Relaxed crystal structures

ZrSi (Cmcm), relaxed in r2SCAN:
{"group": "Cmcm", "cell": {"a": 3.837, "b": 20.819, "c": 3.778}, "sites": [["Zr", "4c", 0, 0.0652, 0.25], ["Zr", "4c", 0, 0.3182, 0.25], ["Si", "4c", 0, 0.4581, 0.25], ["Si", "4c", 0, 0.1909, 0.25]]}

ZrSi (Cmcm), no spin, relaxed in r2SCAN:
{"group": "Cmcm", "cell": {"a": 3.801, "b": 40.752, "c": 3.765}, "sites": [["Zr", "4c", 0, 0.0352, 0.25], ["Zr", "4c", 0, 0.656, 0.25], ["Zr", "4c", 0, 0.4133, 0.25], ["Zr", "4c", 0, 0.785, 0.25], ["Si", "4c", 0, 0.4808, 0.25], ["Si", "4c", 0, 0.1026, 0.25], ["Si", "4c", 0, 0.8574, 0.25], ["Si", "4c", 0, 0.7201, 0.25]]}

ZrSi (Cmcm), relaxed in r2SCAN:
{"group": "Cmcm", "cell": {"a": 3.783, "b": 80.556, "c": 3.764}, "sites": [["Zr", "4c", 0, 0.0179, 0.25], ["Zr", "4c", 0, 0.5795, 0.25], ["Zr", "4c", 0, 0.4562, 0.25], ["Zr", "4c", 0, 0.1412, 0.25], ["Zr", "4c", 0, 0.8946, 0.25], ["Zr", "4c", 0, 0.7024, 0.25], ["Zr", "4c", 0, 0.3328, 0.25], ["Zr", "4c", 0, 0.7677, 0.25], ["Si", "4c", 0, 0.4904, 0.25], ["Si", "4c", 0, 0.0521, 0.25], ["Si", "4c", 0, 0.9287, 0.25], ["Si", "4c", 0, 0.6137, 0.25], ["Si", "4c", 0, 0.3669, 0.25], ["Si", "4c", 0, 0.1754, 0.25], ["Si", "4c", 0, 0.8044, 0.25], ["Si", "4c", 0, 0.7348, 0.25]]}

ZrSi (Cmmm), relaxed in r2SCAN:
{"group": "Cmmm", "cell": {"a": 3.729, "b": 21.912, "c": 3.734}, "sites": [["Zr", "4i", 0, 0.1823, 0], ["Zr", "4j", 0, 0.4088, 0.5], ["Si", "4i", 0, 0.0541, 0], ["Si", "4j", 0, 0.2856, 0.5]]}

ZrSi (Cmmm), relaxed in r2SCAN:
{"group": "Cmmm", "cell": {"a": 3.76, "b": 106.043, "c": 3.788}, "sites": [["Zr", "2a", 0, 0, 0], ["Zr", "4i", 0, 0.0496, 0], ["Zr", "4i", 0, 0.4239, 0], ["Zr", "4i", 0, 0.1427, 0], ["Zr", "4i", 0, 0.3301, 0], ["Zr", "4i", 0, 0.2364, 0], ["Zr", "4j", 0, 0.4743, 0.5], ["Zr", "4j", 0, 0.0959, 0.5], ["Zr", "4j", 0, 0.377, 0.5], ["Zr", "4j", 0, 0.1896, 0.5], ["Zr", "4j", 0, 0.2833, 0.5], ["Si", "2c", 0.5, 0, 0.5], ["Si", "4i", 0, 0.0251, 0], ["Si", "4i", 0, 0.398, 0], ["Si", "4i", 0, 0.1168, 0], ["Si", "4i", 0, 0.3042, 0], ["Si", "4i", 0, 0.2105, 0], ["Si", "4j", 0, 0.4457, 0.5], ["Si", "4j", 0, 0.07, 0.5], ["Si", "4j", 0, 0.3511, 0.5], ["Si", "4j", 0, 0.1636, 0.5], ["Si", "4j", 0, 0.2573, 0.5]]}

ZrSi (Immm), relaxed in r2SCAN:
{"group": "Immm", "cell": {"a": 3.761, "b": 115.992, "c": 3.784}, "sites": [["Zr", "2a", 0, 0, 0], ["Zr", "4g", 0, 0.4765, 0], ["Zr", "4g", 0, 0.0453, 0], ["Zr", "4g", 0, 0.3875, 0], ["Zr", "4g", 0, 0.1305, 0], ["Zr", "4g", 0, 0.3018, 0], ["Zr", "4g", 0, 0.2162, 0], ["Zr", "4h", 0, 0.4304, 0.5], ["Zr", "4h", 0, 0.0877, 0.5], ["Zr", "4h", 0, 0.3446, 0.5], ["Zr", "4h", 0, 0.1733, 0.5], ["Zr", "4h", 0, 0.259, 0.5], ["Si", "2d", 0.5, 0, 0.5], ["Si", "4g", 0, 0.0229, 0], ["Si", "4g", 0, 0.4503, 0], ["Si", "4g", 0, 0.1067, 0], ["Si", "4g", 0, 0.3638, 0], ["Si", "4g", 0, 0.1924, 0], ["Si", "4g", 0, 0.2781, 0], ["Si", "4h", 0, 0.0639, 0.5], ["Si", "4h", 0, 0.4067, 0.5], ["Si", "4h", 0, 0.1496, 0.5], ["Si", "4h", 0, 0.3209, 0.5], ["Si", "4h", 0, 0.2353, 0.5]]}
